Relaxed structures from a DFT study of an ordered monolayer of the phosphonic acid C11H25O3P (R-PO(OH)2 → RPO3H* + ½ H2, R = undecyl) on bare TiN(100)

They can include metastable forms, forms that only their symmetry keeps from distorting, and reference structures, such as a clean host or a free molecule. Many lattices were held, and may come from another functional. Learned potentials proposed many of the starting structures, and made any amorphous part.

A slab (22 C, 48 H, 28 N, 6 O, 2 P and 28 Ti atoms), relaxed in rev-vdW-DF2 with the first 28 atoms held:
134
Lattice="-5.7992 7.4561 0 -5.7992 -3.3138 0 0 0 42" pbc="T T F"
Ti -6.214 -1.243 1
N -4.142 -0.829 1
Ti -2.071 -0.414 1
N 0 0 1
N -6.628 0.828 1
Ti -4.557 1.243 1
N -2.485 1.657 1
N -9.113 2.485 1
Ti -7.042 2.9 1
N -4.971 3.314 1
Ti -2.9 3.728 1
Ti -9.527 4.556 1
N -7.456 4.971 1
Ti -5.385 5.385 1
N -6.214 -1.243 3.112
Ti -4.142 -0.829 3.112
N -2.071 -0.414 3.112
Ti 0 0 3.112
Ti -6.628 0.828 3.112
N -4.557 1.243 3.112
Ti -2.485 1.657 3.112
Ti -9.113 2.485 3.112
N -7.042 2.9 3.112
Ti -4.971 3.314 3.112
N -2.9 3.728 3.112
N -9.527 4.557 3.112
Ti -7.456 4.971 3.112
N -5.385 5.385 3.112
Ti -6.239 -1.266 5.218
N -4.143 -0.832 5.24
Ti -2.048 -0.415 5.226
N -6.626 0.828 5.235
Ti -4.534 1.254 5.224
Ti -7.055 2.92 5.208
Ti -2.913 3.73 5.238
Ti -9.53 4.538 5.239
N -7.457 4.977 5.249
N -2.488 1.656 5.261
N -9.114 2.481 5.278
N -4.977 3.318 5.253
N -11.591 4.141 5.268
Ti -5.378 5.397 5.252
Ti -4.149 -0.824 7.223
Ti -6.631 0.819 7.215
N -7.039 2.901 7.247
N -6.209 -1.214 7.319
N -2.08 -0.43 7.319
Ti -4.982 3.298 7.283
N -9.528 4.567 7.349
Ti -7.46 4.996 7.334
N -4.573 1.23 7.353
Ti -2.499 1.654 7.389
Ti -9.097 2.475 7.393
N -2.899 3.719 7.37
Ti -11.576 4.152 7.401
N -5.37 5.383 7.38
O -5.881 -3.034 9.443
O -2.42 1.438 9.432
O -8.492 2.473 9.549
O -7.449 4.839 9.475
O -5.903 2.777 9.62
P -7.396 3.404 10.024
P -1.286 0.788 10.238
H -5.233 2.888 10.328
H -7.607 6.175 10.519
H -6.519 -0.353 10.741
O -1.855 -0.446 11.088
C -6.608 -1.235 11.406
H -5.677 4.996 11.46
H -4.504 -1.732 11.636
C -7.263 3.544 11.822
H -4.736 0.687 11.944
H -7.49 -1.036 12.041
H -8.124 4.158 12.143
H -5.115 3.475 12.189
C -5.934 4.224 12.21
C -5.338 -1.352 12.253
H -7.379 2.55 12.287
C -4.983 0.035 12.806
H -10.313 3.084 13.005
H -5.491 -2.072 13.078
H -2.919 -0.32 13.336
H -5.887 0.474 13.277
H -3.396 2.165 13.371
C -5.934 4.887 13.584
H -6.794 5.581 13.647
C -3.83 0.094 13.805
H -9.576 1.661 13.754
C -4.641 5.664 13.825
C -3.563 1.53 14.264
H -6.081 4.13 14.378
H -9.025 4.623 14.559
H -4.059 -0.539 14.685
H -7.709 0.425 14.725
H -1.465 1.269 14.729
H -4.472 1.935 14.752
C -2.374 1.682 15.211
C -10.405 3.075 15.167
H -11.284 3.745 15.242
H -8.252 3.219 15.303
C -9.13 3.888 15.38
C -7.914 -0.183 15.628
H -4.717 5.655 15.989
H -2.543 1.066 16.116
H -6.327 2.037 16.136
H -3.035 3.554 16.075
H -7.718 6.158 16.075
H -5.837 -0.454 16.16
C -6.756 -0.032 16.613
C -9.094 4.623 16.72
H -4.18 -2.171 16.799
H -6.944 4.784 16.868
C -7.826 5.45 16.918
C -6.489 1.413 17.037
H -6.959 -0.642 17.514
H -0.578 0.233 17.528
H -4.389 1.149 17.456
H -7.39 1.824 17.534
H -4.844 3.644 17.52
H -9.191 3.891 17.545
C -5.282 1.554 17.967
C -7.801 6.23 18.232
H -2.879 -0.551 18.272
C -0.724 -0.407 18.417
C -5.015 2.996 18.396
H -5.654 6.366 18.44
H -5.435 0.92 18.86
H -4.127 3.072 19.044
H -5.873 3.412 18.951
H -7.919 5.53 19.083
C -0.73 0.46 19.674
H -1.574 1.171 19.658
H -5.6 -2.269 19.767
H -0.833 -0.154 20.583

A slab (22 C, 48 H, 28 N, 6 O, 2 P and 28 Ti atoms), relaxed in rev-vdW-DF2 with the first 28 atoms held:
134
Lattice="-5.7992 7.4561 0 -5.7992 -3.3138 0 0 0 42" pbc="T T F"
Ti -6.214 -1.243 1
N -4.142 -0.829 1
Ti -2.071 -0.414 1
N 0 0 1
N -6.628 0.828 1
Ti -4.557 1.243 1
N -2.485 1.657 1
N -9.113 2.485 1
Ti -7.042 2.9 1
N -4.971 3.314 1
Ti -2.9 3.728 1
Ti -9.527 4.556 1
N -7.456 4.971 1
Ti -5.385 5.385 1
N -6.214 -1.243 3.112
Ti -4.142 -0.829 3.112
N -2.071 -0.414 3.112
Ti 0 0 3.112
Ti -6.628 0.828 3.112
N -4.557 1.243 3.112
Ti -2.485 1.657 3.112
Ti -9.113 2.485 3.112
N -7.042 2.9 3.112
Ti -4.971 3.314 3.112
N -2.9 3.728 3.112
N -9.527 4.557 3.112
Ti -7.456 4.971 3.112
N -5.385 5.385 3.112
N -5.799 -3.311 5.249
Ti -6.191 -1.227 5.225
Ti -2.087 -0.437 5.219
Ti -8.679 0.434 5.215
Ti -4.578 1.226 5.223
N -2.484 1.656 5.239
Ti -7.063 2.901 5.238
N -4.971 3.312 5.244
Ti -9.508 4.559 5.239
Ti -5.388 5.386 5.237
N -4.141 -0.831 5.257
N -6.628 0.832 5.261
N -9.121 2.487 5.257
N -7.451 4.969 5.267
Ti -2.483 1.658 7.219
Ti -4.978 3.314 7.229
Ti -11.592 4.143 7.24
N -2.052 -0.393 7.316
N -7.034 2.913 7.337
N -2.913 3.701 7.312
N -9.541 4.546 7.335
N -6.219 -1.254 7.356
Ti -4.151 -0.804 7.384
Ti -6.618 0.817 7.392
N -4.549 1.261 7.351
Ti -9.112 2.459 7.358
Ti -7.464 4.984 7.388
N -5.39 5.384 7.373
O -3.941 -0.781 9.402
O -6.794 0.889 9.422
O -9 2.247 9.466
O -7.687 5.084 9.521
H -9.634 3.526 10.121
P -8.976 5.629 10.206
P -7.788 1.684 10.259
H -7.166 3.764 10.424
O -9.944 4.409 10.529
O -7.074 2.916 10.976
H -2.866 2.981 11.031
C -8.397 0.601 11.563
H -2.984 -0.013 11.74
H -4.565 4.818 11.658
C -2.71 -1.081 11.799
H -7.407 6.324 11.849
H -7.544 0.351 12.22
H -5.381 -1.665 12.268
C -3.805 4.427 12.358
H -4.713 2.48 12.531
C -3.343 -1.749 13.024
H -9.3 1.961 13.001
H -8.994 4.615 12.95
C -4.835 -1.462 13.208
C -4.436 3.316 13.203
H -6.397 4.215 13.25
H -4.98 -0.385 13.432
H -1.703 1.095 13.755
H -2.798 -1.422 13.927
H -3.688 2.913 13.913
H -6.644 1.833 13.98
C -5.682 3.766 13.966
H -11.094 4.072 14.064
C -5.416 -2.315 14.334
C -1.085 1.264 14.658
C -6.373 2.622 14.71
H -5.411 4.565 14.684
H -8.34 3.518 14.762
H -7.021 -0.984 14.929
H -4.813 -2.167 15.252
H -3.685 0.43 15.277
H -5.659 2.153 15.415
H -1.425 -0.686 15.526
H -8.6 1.126 15.498
C -7.626 3.059 15.47
C -1.583 0.377 15.8
C -3.05 0.587 16.17
C -8.326 1.923 16.217
H -10.285 2.84 16.245
H -7.357 3.859 16.188
H -3.207 1.643 16.47
H -0.953 0.55 16.693
H -5.621 -0.257 16.79
H -7.619 1.456 16.931
H -3.368 -1.391 16.988
C -9.58 2.38 16.965
H -4.747 3.757 17.01
C -3.519 -0.336 17.296
C -4.981 -0.126 17.685
H -9.308 3.184 17.677
C -4.491 4.569 17.719
H -6.454 5.472 17.699
H -5.125 0.924 18.009
H -2.876 -0.186 18.185
H -7.588 -0.961 18.3
C -5.761 5.026 18.438
H -5.327 -2.114 18.46
H -6.749 3.082 18.493
H -3.794 4.122 18.455
C -5.464 -1.066 18.79
H -5.507 5.84 19.144
C -6.925 -0.83 19.172
C -6.467 3.894 19.184
H -7.073 0.197 19.547
H -4.819 -0.941 19.68
H -7.385 4.243 19.683
H -1.462 1.788 19.956
H -5.81 3.456 19.954
